Relaxed structures from a DFT study of these cases:
- butylphosphonic acid adsorbed on TiN(111), with a full layer of O in the places of the next N, and H on one O in three
- the reaction OH* + BuPO3H2 → O2P(OH)Bu* + H2O (BuPO3H2 = butylphosphonic acid) on TiN(111), with a full layer of O in the places of the next N, and H on one O in three

They can include metastable forms and reference structures, such as a clean host or a free molecule. Learned potentials proposed many of the starting structures, and made any amorphous part.

A slab (C4H15N36O27PTi48), relaxed in r2SCAN+rVV10 with the first 48 atoms held:
131
Lattice="10.3475 0 0 -5.1737 8.9612 0 0 0 32.5" pbc="T T F"
O 1.725 0 6
O 6.898 0 6
O -0.862 1.494 6
O 4.312 1.494 6
O 1.725 2.987 6
O 6.898 2.987 6
O -0.862 4.481 6
O 4.312 4.481 6
O -3.449 5.974 6
O 1.725 5.974 6
O -0.862 7.468 6
O 4.312 7.468 6
Ti 3.449 0 6.95
Ti 8.623 0 6.95
Ti 0.862 1.494 6.95
Ti 6.036 1.494 6.95
Ti -1.725 2.987 6.95
Ti 3.449 2.987 6.95
Ti 0.862 4.481 6.95
Ti 6.036 4.481 6.95
Ti -1.725 5.974 6.95
Ti 3.449 5.974 6.95
Ti -4.312 7.468 6.95
Ti 0.862 7.468 6.95
N 0 0 8.17
N 5.174 0 8.17
N 2.587 1.494 8.17
N 7.761 1.494 8.17
N 0 2.987 8.17
N 5.174 2.987 8.17
N -2.587 4.481 8.17
N 2.587 4.481 8.17
N 0 5.974 8.17
N 5.174 5.974 8.17
N -2.587 7.468 8.17
N 2.587 7.468 8.17
Ti 1.725 0 9.389
Ti 6.898 0 9.389
Ti -0.862 1.494 9.389
Ti 4.312 1.494 9.389
Ti 1.725 2.987 9.389
Ti 6.898 2.987 9.389
Ti -0.862 4.481 9.389
Ti 4.312 4.481 9.389
Ti -3.449 5.974 9.389
Ti 1.725 5.974 9.389
Ti -0.862 7.468 9.389
Ti 4.312 7.468 9.389
N 0.86 1.497 10.612
N 6.033 1.495 10.614
N -1.721 2.986 10.612
N 3.451 2.986 10.612
N 0.861 4.476 10.612
N 6.033 4.476 10.61
N -1.726 5.976 10.61
N 3.449 5.978 10.613
N -4.308 7.469 10.614
N 0.867 7.467 10.612
N -1.728 8.958 10.614
N 3.448 8.957 10.612
Ti 0 0 11.836
Ti 2.584 1.493 11.836
Ti 7.757 1.493 11.836
Ti 5.171 2.987 11.846
Ti 2.587 4.483 11.836
Ti 7.758 4.48 11.83
Ti -0.002 5.974 11.829
Ti 5.177 5.973 11.837
Ti -2.583 7.462 11.848
Ti 2.588 7.469 11.848
Ti -0.001 8.957 11.836
Ti -0.001 2.989 11.855
N -0.852 1.498 13.066
N 4.317 1.502 13.07
N 1.714 2.982 13.067
N 6.887 2.983 13.065
N -0.857 4.47 13.057
N 4.314 4.468 13.065
N -3.45 5.986 13.061
N 1.729 5.981 13.067
N -0.874 7.471 13.062
N 4.299 7.466 13.071
N -3.446 8.954 13.076
N 1.733 8.951 13.066
Ti 8.573 2.972 14.243
Ti 6.068 4.541 14.231
Ti -1.699 5.915 14.209
Ti 0.788 7.467 14.234
Ti 3.484 0.067 14.258
Ti 8.661 0.069 14.255
Ti 0.888 1.448 14.286
Ti 6.075 1.419 14.255
Ti 3.369 2.988 14.254
Ti 0.896 4.518 14.25
Ti 3.491 5.903 14.254
Ti 5.959 7.467 14.261
O 2.59 1.49 15.265
O 7.756 1.494 15.262
O -0.007 2.996 15.35
O 2.586 4.483 15.26
O 7.757 4.476 15.289
O -0.003 5.972 15.293
O 5.178 5.968 15.264
O -0.003 8.952 15.264
O 5.171 8.956 15.265
O 5.175 2.986 15.385
O -2.577 7.454 15.387
O 2.586 7.466 15.382
H 5.165 2.985 16.349
H 2.585 7.473 16.345
H -0.077 3.176 16.382
H -2.52 7.41 16.351
H -0.403 6.054 16.816
H 7.566 4.356 16.874
O -0.23 3.587 17.742
O -0.841 6.073 17.724
O 7.656 4.34 17.874
P -1.187 4.62 18.244
C -1.191 4.752 20.021
H 0.576 5.975 20.172
H 0.889 4.251 20.26
H -1.899 5.539 20.296
H -1.587 3.809 20.407
C 0.2 5.035 20.588
C 0.2 5.117 22.11
H 1.965 6.361 22.298
H 2.295 4.633 22.385
H -0.503 5.894 22.429
H -0.177 4.174 22.521
C 1.583 5.409 22.674
H 1.569 5.462 23.763

A slab (C4H15N36O27PTi48), relaxed in r2SCAN+rVV10 with the first 48 atoms held:
131
Lattice="10.3475 0 0 -5.1737 8.9612 0 0 0 32.5" pbc="T T F"
O 1.725 0 6
O 6.898 0 6
O -0.862 1.494 6
O 4.312 1.494 6
O 1.725 2.987 6
O 6.898 2.987 6
O -0.862 4.481 6
O 4.312 4.481 6
O -3.449 5.974 6
O 1.725 5.974 6
O -0.862 7.468 6
O 4.312 7.468 6
Ti 3.449 0 6.95
Ti 8.623 0 6.95
Ti 0.862 1.494 6.95
Ti 6.036 1.494 6.95
Ti -1.725 2.987 6.95
Ti 3.449 2.987 6.95
Ti 0.862 4.481 6.95
Ti 6.036 4.481 6.95
Ti -1.725 5.974 6.95
Ti 3.449 5.974 6.95
Ti -4.312 7.468 6.95
Ti 0.862 7.468 6.95
N 0 0 8.17
N 5.174 0 8.17
N 2.587 1.494 8.17
N 7.761 1.494 8.17
N 0 2.987 8.17
N 5.174 2.987 8.17
N -2.587 4.481 8.17
N 2.587 4.481 8.17
N 0 5.974 8.17
N 5.174 5.974 8.17
N -2.587 7.468 8.17
N 2.587 7.468 8.17
Ti 1.725 0 9.389
Ti 6.898 0 9.389
Ti -0.862 1.494 9.389
Ti 4.312 1.494 9.389
Ti 1.725 2.987 9.389
Ti 6.898 2.987 9.389
Ti -0.862 4.481 9.389
Ti 4.312 4.481 9.389
Ti -3.449 5.974 9.389
Ti 1.725 5.974 9.389
Ti -0.862 7.468 9.389
Ti 4.312 7.468 9.389
N 0.859 1.496 10.613
N 6.034 1.497 10.615
N -1.721 2.985 10.614
N 3.452 2.986 10.611
N 0.86 4.476 10.612
N 6.035 4.476 10.612
N -1.726 5.976 10.611
N 3.448 5.978 10.612
N -4.307 7.467 10.613
N 0.866 7.469 10.611
N -1.728 8.958 10.614
N 3.447 8.958 10.612
Ti 2.585 1.496 11.836
Ti 7.758 1.491 11.838
Ti 5.169 2.988 11.848
Ti 2.587 4.482 11.831
Ti 7.761 4.478 11.835
Ti 0.001 5.975 11.829
Ti 5.173 5.972 11.837
Ti -2.585 7.464 11.846
Ti -0.001 8.959 11.837
Ti 5.174 8.957 11.835
Ti 0.002 2.989 11.854
Ti 2.587 7.468 11.85
N -0.857 1.501 13.073
N 4.318 1.502 13.067
N 1.716 2.98 13.061
N 6.891 2.985 13.073
N -0.866 4.467 13.058
N 4.319 4.467 13.066
N -3.448 5.985 13.064
N 1.728 5.982 13.061
N -0.877 7.469 13.065
N 4.299 7.471 13.065
N -3.446 8.954 13.072
N 1.733 8.95 13.067
Ti 3.372 2.983 14.243
Ti 0.88 4.515 14.215
Ti -1.696 5.905 14.232
Ti 3.491 5.917 14.229
Ti 0.791 7.472 14.234
Ti 3.484 0.072 14.255
Ti 8.66 0.062 14.262
Ti 0.887 1.444 14.279
Ti 6.075 1.421 14.252
Ti 8.567 2.983 14.281
Ti 6.081 4.547 14.253
Ti 5.956 7.465 14.253
O 2.587 1.494 15.265
O 7.756 1.49 15.264
O 0.004 2.994 15.35
O -2.584 4.482 15.264
O 2.585 4.481 15.291
O -0.005 5.975 15.288
O 5.171 5.968 15.262
O -0.005 8.953 15.264
O 5.174 8.955 15.264
O 5.173 2.985 15.383
O -2.586 7.462 15.385
O 2.582 7.451 15.387
H 5.18 2.978 16.346
H -2.596 7.461 16.349
H 0.115 3.157 16.38
H 2.574 7.392 16.351
H 2.447 4.864 16.818
H -0.194 6.111 16.874
O 0.366 3.516 17.745
O 2.254 5.245 17.731
O -0.155 6.038 17.875
P 0.812 4.852 18.247
C 0.924 4.92 20.024
H 2.799 3.867 20.17
H 1.387 2.835 20.285
H 1.314 5.905 20.295
H -0.098 4.858 20.409
C 1.794 3.801 20.598
C 1.883 3.857 22.118
H 3.756 2.78 22.298
H 2.326 1.758 22.422
H 2.293 4.827 22.42
H 0.873 3.807 22.54
C 2.737 2.734 22.689
H 2.794 2.787 23.776

A slab (C4H15N36O27PTi48), relaxed in r2SCAN+rVV10 with the first 48 atoms held:
131
Lattice="10.3475 0 0 -5.1737 8.9612 0 0 0 32.5" pbc="T T F"
O 1.725 0 6
O 6.898 0 6
O -0.862 1.494 6
O 4.312 1.494 6
O 1.725 2.987 6
O 6.898 2.987 6
O -0.862 4.481 6
O 4.312 4.481 6
O -3.449 5.974 6
O 1.725 5.974 6
O -0.862 7.468 6
O 4.312 7.468 6
Ti 3.449 0 6.95
Ti 8.623 0 6.95
Ti 0.862 1.494 6.95
Ti 6.036 1.494 6.95
Ti -1.725 2.987 6.95
Ti 3.449 2.987 6.95
Ti 0.862 4.481 6.95
Ti 6.036 4.481 6.95
Ti -1.725 5.974 6.95
Ti 3.449 5.974 6.95
Ti -4.312 7.468 6.95
Ti 0.862 7.468 6.95
N 0 0 8.17
N 5.174 0 8.17
N 2.587 1.494 8.17
N 7.761 1.494 8.17
N 0 2.987 8.17
N 5.174 2.987 8.17
N -2.587 4.481 8.17
N 2.587 4.481 8.17
N 0 5.974 8.17
N 5.174 5.974 8.17
N -2.587 7.468 8.17
N 2.587 7.468 8.17
Ti 1.725 0 9.389
Ti 6.898 0 9.389
Ti -0.862 1.494 9.389
Ti 4.312 1.494 9.389
Ti 1.725 2.987 9.389
Ti 6.898 2.987 9.389
Ti -0.862 4.481 9.389
Ti 4.312 4.481 9.389
Ti -3.449 5.974 9.389
Ti 1.725 5.974 9.389
Ti -0.862 7.468 9.389
Ti 4.312 7.468 9.389
N 0.86 1.496 10.613
N 6.033 1.497 10.612
N -1.721 2.985 10.611
N 3.45 2.987 10.613
N 0.86 4.476 10.612
N 6.033 4.476 10.611
N -1.726 5.978 10.611
N 3.448 5.977 10.614
N -4.307 7.468 10.614
N 0.868 7.467 10.612
N -1.728 8.959 10.613
N 3.448 8.956 10.613
Ti 2.583 1.493 11.838
Ti 7.758 1.491 11.832
Ti 5.171 2.987 11.846
Ti -2.588 4.481 11.826
Ti 2.582 4.482 11.838
Ti 0.002 5.976 11.828
Ti 5.175 5.973 11.837
Ti -2.584 7.465 11.849
Ti -5.173 8.958 11.837
Ti 0 8.956 11.833
Ti 0 2.987 11.853
Ti 2.587 7.468 11.853
N -0.855 1.5 13.069
N 4.316 1.501 13.066
N 1.71 2.982 13.069
N 6.887 2.985 13.062
N -0.855 4.47 13.056
N 4.317 4.468 13.066
N -3.451 5.986 13.06
N 1.728 5.98 13.07
N -0.873 7.471 13.061
N 4.301 7.466 13.072
N 1.733 8.949 13.065
N -3.448 8.954 13.078
Ti 6.073 1.417 14.245
Ti 3.367 2.989 14.248
Ti 8.557 2.982 14.249
Ti 6.081 4.543 14.241
Ti -1.703 5.909 14.208
Ti 0.789 7.468 14.235
Ti 3.486 0.067 14.254
Ti 8.662 0.069 14.254
Ti 0.892 1.444 14.286
Ti 0.901 4.521 14.253
Ti 3.493 5.902 14.25
Ti 5.959 7.468 14.262
O 2.592 1.492 15.268
O 7.755 1.494 15.263
O -2.578 4.481 15.262
O 2.589 4.481 15.269
O -0.01 5.972 15.304
O 5.18 5.964 15.273
O -0.002 8.955 15.268
O 5.17 8.956 15.269
O -0.015 2.999 15.356
O 5.175 2.981 15.362
O -2.574 7.458 15.384
O 2.586 7.464 15.383
H 5.146 2.971 16.326
H -0.197 3.165 16.345
H -2.482 7.412 16.346
H 2.587 7.463 16.345
H -0.508 6.046 16.739
H 6.836 5.119 17.404
H 4.836 1.288 17.614
H 6.984 2.666 17.586
O -0.97 6.131 17.648
O -0.639 3.583 17.734
H 4.686 3.861 17.832
C 7.2 4.668 18.331
P -1.357 4.755 18.301
C 4.56 1.807 18.537
C 6.664 3.242 18.462
H 3.471 1.824 18.589
C 5.142 3.217 18.6
H 6.864 5.298 19.161
H 7.113 2.742 19.327
H 4.932 1.201 19.366
H 4.862 3.692 19.546
O -1.03 4.924 19.856
H -0.123 4.662 20.053

A slab (C4H15N36O27PTi48), relaxed in r2SCAN+rVV10 with the first 48 atoms held:
131
Lattice="10.3475 0 0 -5.1737 8.9612 0 0 0 32.5" pbc="T T F"
O 1.725 0 6
O 6.898 0 6
O -0.862 1.494 6
O 4.312 1.494 6
O 1.725 2.987 6
O 6.898 2.987 6
O -0.862 4.481 6
O 4.312 4.481 6
O -3.449 5.974 6
O 1.725 5.974 6
O -0.862 7.468 6
O 4.312 7.468 6
Ti 3.449 0 6.95
Ti 8.623 0 6.95
Ti 0.862 1.494 6.95
Ti 6.036 1.494 6.95
Ti -1.725 2.987 6.95
Ti 3.449 2.987 6.95
Ti 0.862 4.481 6.95
Ti 6.036 4.481 6.95
Ti -1.725 5.974 6.95
Ti 3.449 5.974 6.95
Ti -4.312 7.468 6.95
Ti 0.862 7.468 6.95
N 0 0 8.17
N 5.174 0 8.17
N 2.587 1.494 8.17
N 7.761 1.494 8.17
N 0 2.987 8.17
N 5.174 2.987 8.17
N -2.587 4.481 8.17
N 2.587 4.481 8.17
N 0 5.974 8.17
N 5.174 5.974 8.17
N -2.587 7.468 8.17
N 2.587 7.468 8.17
Ti 1.725 0 9.389
Ti 6.898 0 9.389
Ti -0.862 1.494 9.389
Ti 4.312 1.494 9.389
Ti 1.725 2.987 9.389
Ti 6.898 2.987 9.389
Ti -0.862 4.481 9.389
Ti 4.312 4.481 9.389
Ti -3.449 5.974 9.389
Ti 1.725 5.974 9.389
Ti -0.862 7.468 9.389
Ti 4.312 7.468 9.389
N 0.861 1.496 10.611
N 6.033 1.498 10.612
N -1.721 2.987 10.611
N 3.452 2.987 10.614
N 0.86 4.476 10.612
N 6.032 4.477 10.613
N -1.726 5.976 10.613
N 3.445 5.976 10.613
N -4.306 7.467 10.611
N 0.866 7.465 10.613
N -1.725 8.956 10.612
N 3.447 8.958 10.611
Ti 2.586 1.489 11.835
Ti 7.758 1.492 11.83
Ti 5.172 2.987 11.848
Ti 2.585 4.48 11.837
Ti 7.757 4.476 11.835
Ti 0 5.973 11.836
Ti 5.17 5.977 11.836
Ti -2.585 7.466 11.847
Ti 2.59 7.473 11.849
Ti 0.003 8.96 11.836
Ti 5.173 8.957 11.829
Ti 0 2.985 11.852
N -0.858 1.501 13.057
N 4.315 1.503 13.066
N 1.713 2.992 13.065
N 6.887 2.987 13.068
N -0.853 4.473 13.066
N 4.317 4.47 13.071
N -3.441 5.98 13.064
N 1.727 5.978 13.076
N -0.875 7.468 13.07
N 4.299 7.46 13.061
N 1.726 8.948 13.061
N -3.443 8.952 13.066
Ti 8.657 0.05 14.211
Ti 6.07 1.429 14.235
Ti 0.899 1.456 14.244
Ti 8.57 2.998 14.25
Ti 5.965 7.463 14.23
Ti 3.492 0.069 14.256
Ti 3.366 2.984 14.254
Ti 0.887 4.523 14.288
Ti 6.075 4.551 14.255
Ti -1.686 5.903 14.253
Ti 3.485 5.907 14.26
Ti 0.785 7.464 14.255
O 5.178 0.001 15.264
O 2.585 1.486 15.262
O 7.761 1.49 15.292
O -0.007 2.975 15.348
O 2.588 4.479 15.265
O 7.756 4.477 15.261
O -0.003 5.975 15.264
O 5.174 5.977 15.264
O -5.173 8.959 15.289
O 5.173 2.985 15.381
O -2.589 7.467 15.384
O 2.59 7.48 15.388
H 5.165 2.98 16.345
H -2.582 7.452 16.348
H -0.121 2.823 16.384
H 2.597 7.546 16.352
H 7.875 1.137 16.824
H -5.006 8.849 16.881
O 8.063 0.78 17.748
O -0.38 2.49 17.74
O -5.052 8.929 17.88
P 9.511 1.162 18.252
C 9.41 1.11 20.03
H 7.542 2.174 20.184
H 9.016 0.13 20.314
H -1.387 3.201 20.265
H 0.088 1.169 20.407
C 8.553 2.242 20.598
C 8.483 2.21 22.12
H 6.618 3.299 22.305
H 8.073 1.248 22.443
H -2.295 4.317 22.395
H -0.849 2.263 22.527
C 7.642 3.347 22.683
H 7.598 3.312 23.772

A slab (C4H13N36O26PTi48), relaxed in r2SCAN+rVV10 with the first 48 atoms held:
128
Lattice="10.3475 0 0 -5.1737 8.9612 0 0 0 32.5" pbc="T T F"
O 1.725 0 6
O 6.898 0 6
O -0.862 1.494 6
O 4.311 1.494 6
O 1.725 2.987 6
O 6.898 2.987 6
O -0.862 4.481 6
O 4.311 4.481 6
O -3.449 5.974 6
O 1.725 5.974 6
O -0.862 7.468 6
O 4.312 7.468 6
Ti 3.449 0 6.95
Ti 8.623 0 6.95
Ti 0.862 1.494 6.95
Ti 6.036 1.494 6.95
Ti -1.725 2.987 6.95
Ti 3.449 2.987 6.95
Ti 0.862 4.481 6.95
Ti 6.036 4.481 6.95
Ti -1.725 5.974 6.95
Ti 3.449 5.974 6.95
Ti -4.311 7.468 6.95
Ti 0.862 7.468 6.95
N 0 0 8.17
N 5.174 0 8.17
N 2.587 1.494 8.17
N 7.761 1.494 8.17
N 0 2.987 8.17
N 5.174 2.987 8.17
N -2.587 4.481 8.17
N 2.587 4.481 8.17
N 0 5.974 8.17
N 5.174 5.974 8.17
N -2.587 7.468 8.17
N 2.587 7.468 8.17
Ti 1.725 0 9.389
Ti 6.898 0 9.389
Ti -0.862 1.494 9.389
Ti 4.311 1.494 9.389
Ti 1.725 2.987 9.389
Ti 6.898 2.987 9.389
Ti -0.862 4.481 9.389
Ti 4.311 4.481 9.389
Ti -3.449 5.974 9.389
Ti 1.725 5.974 9.389
Ti -0.862 7.468 9.389
Ti 4.312 7.468 9.389
N 0.86 1.495 10.612
N 6.034 1.496 10.611
N -1.721 2.985 10.611
N 3.452 2.988 10.612
N 0.859 4.476 10.612
N 6.03 4.479 10.612
N -1.725 5.978 10.613
N 3.445 5.978 10.613
N -4.307 7.468 10.612
N 0.867 7.467 10.613
N -1.724 8.956 10.612
N 3.447 8.956 10.613
Ti 2.587 1.491 11.833
Ti 7.76 1.492 11.834
Ti 0 2.985 11.843
Ti 5.176 2.983 11.843
Ti 2.585 4.482 11.834
Ti 7.757 4.475 11.827
Ti 0.004 5.975 11.837
Ti 5.17 5.979 11.839
Ti -2.589 7.468 11.843
Ti 0.004 8.959 11.837
Ti 5.17 8.959 11.84
Ti 2.587 7.468 11.85
N -0.857 1.499 13.066
N 4.313 1.503 13.061
N 1.709 2.985 13.066
N 6.885 2.987 13.061
N -0.858 4.466 13.06
N 4.311 4.476 13.065
N -3.443 5.983 13.062
N 1.729 5.989 13.075
N -0.868 7.468 13.07
N 4.299 7.463 13.067
N -3.44 8.948 13.068
N 1.729 8.942 13.071
Ti 8.666 0.041 14.234
Ti 6.061 1.432 14.23
Ti 3.372 2.985 14.246
Ti 8.545 2.988 14.241
Ti 6.073 4.544 14.244
Ti -1.692 5.9 14.244
Ti 5.961 7.469 14.25
Ti 3.494 0.067 14.254
Ti 0.902 1.42 14.255
Ti 0.899 4.543 14.251
Ti 3.477 5.922 14.259
Ti 0.787 7.461 14.282
O 2.58 4.472 15.249
O -0.018 5.953 15.231
O 5.179 0.009 15.259
O 2.589 1.493 15.261
O 7.753 1.497 15.279
O 7.755 4.476 15.258
O 5.179 5.967 15.25
O -5.171 8.958 15.266
O -0.004 2.986 15.382
O 5.175 2.989 15.373
O -2.578 7.463 15.383
O 2.603 7.49 15.525
H 0.001 3.019 16.346
H 5.184 2.974 16.341
H -2.52 7.454 16.346
H 7.71 0.765 16.71
P 2.45 7.572 17.181
H 3.39 4.86 17.294
H 4.782 7.116 17.257
O 7.777 0.148 17.485
H 5.851 4.882 17.547
O 1.207 6.938 17.623
C 3.936 6.861 17.9
H 4.443 2.711 18
C 3.849 5.356 18.153
C 5.207 4.718 18.42
H 6.057 2.724 18.738
C 5.089 3.227 18.724
H 4.076 7.409 18.837
H 3.173 5.177 18.994
H 5.705 5.22 19.257
H 4.615 3.06 19.693
